Relaxed structures from a DFT study of the aqueous cleavage of the Si-C bond of Si(CH3)3-CH3 (a cluster model of a low-k organosilicate) by acid hydrolysis with H3O⁺; 3 further explicit waters

They can include metastable forms and fragments. Learned potentials proposed many of the starting structures.

The reactants' complex (4 C, 21 H, 4 O and 1 Si atoms, charge +1, singlet), relaxed in B3LYP-D4 in a continuum of water:
30
pbc="F F F"
C 1.511 -0.787 1.053
Si 0.643 0.877 1.12
C 0.82 1.741 -0.538
C -1.178 0.619 1.501
C 1.418 1.936 2.464
O -1.318 -2.867 0.22
O -1.037 -1.631 -2.023
O 1.477 -1.337 -2.498
O -2.25 0.644 -2.068
H 1.422 -1.321 2.014
H 1.076 -1.427 0.269
H 2.585 -0.666 0.832
H 0.385 1.134 -1.348
H 0.306 2.718 -0.535
H 1.881 1.918 -0.782
H -1.312 0.115 2.473
H -1.658 -0.005 0.73
H -1.716 1.581 1.541
H 1.328 1.452 3.451
H 2.49 2.106 2.268
H 0.926 2.921 2.526
H -2.241 -3.121 0.385
H -1.153 -2.092 -1.118
H -1.073 -2.307 0.975
H -0.041 -1.484 -2.202
H -1.514 -0.727 -2.007
H 1.871 -0.653 -1.932
H 1.645 -1.04 -3.407
H -3.215 0.54 -2.098
H -2.077 1.164 -1.266

The products' complex (4 C, 21 H, 4 O and 1 Si atoms, charge +1, singlet), relaxed in B3LYP-D4 in a continuum of water:
30
pbc="F F F"
C -2.299 1.441 0.074
Si -1.322 0.391 -1.111
C 0.002 1.354 -2
C -2.427 -0.497 -2.319
C 1.867 1.541 1.42
O 1.898 -2.063 2.205
O -0.565 -0.773 -0.137
O -0.371 -0.989 2.327
O 1.913 -1.802 -0.548
H -3.021 0.83 0.642
H -1.634 1.947 0.793
H -2.865 2.213 -0.472
H 0.624 0.687 -2.62
H -0.455 2.104 -2.667
H 0.66 1.879 -1.291
H -3.185 -1.103 -1.794
H -2.955 0.225 -2.965
H -1.841 -1.168 -2.97
H 2.223 1.304 2.433
H 2.087 0.7 0.748
H 2.373 2.446 1.054
H 2.6 -1.53 2.612
H 2.046 -2.001 1.23
H 0.304 -1.155 -0.42
H -0.546 -0.865 1.287
H 0.781 1.711 1.441
H 0.575 -1.441 2.375
H -1.027 -1.618 2.676
H 2.545 -1.164 -0.917
H 2.018 -2.604 -1.085

An intermediate (4 C, 21 H, 4 O and 1 Si atoms, charge +1, singlet), relaxed in B3LYP-D4 in a continuum of water:
30
pbc="F F F"
C -1.967 2.88 -0.415
Si -0.607 1.665 -0.245
C 0.791 1.802 -1.425
C -0.266 0.922 1.392
C -2.119 -0.205 -1.159
O 2.916 -0.757 0.415
O 1.088 -1.905 -1.291
O -0.394 -2.705 0.88
O 1.656 -1.946 2.56
H -2.841 2.612 0.196
H -1.568 3.845 -0.05
H -2.263 3.012 -1.467
H 1.403 2.657 -1.084
H 0.443 2.013 -2.447
H 1.422 0.902 -1.416
H -1.184 0.776 1.979
H 0.392 1.627 1.933
H 0.272 -0.03 1.288
H -2.697 0.329 -1.921
H -2.508 -0.017 -0.151
H -2.123 -1.292 -1.33
H 2.299 -1.114 -0.272
H 2.775 0.202 0.403
H 0.507 -2.268 -0.577
H 1.459 -2.682 -1.735
H -1.031 0.018 -1.303
H -0.561 -3.657 0.944
H 0.301 -2.518 1.558
H 2.219 -2.664 2.887
H 2.187 -1.501 1.853
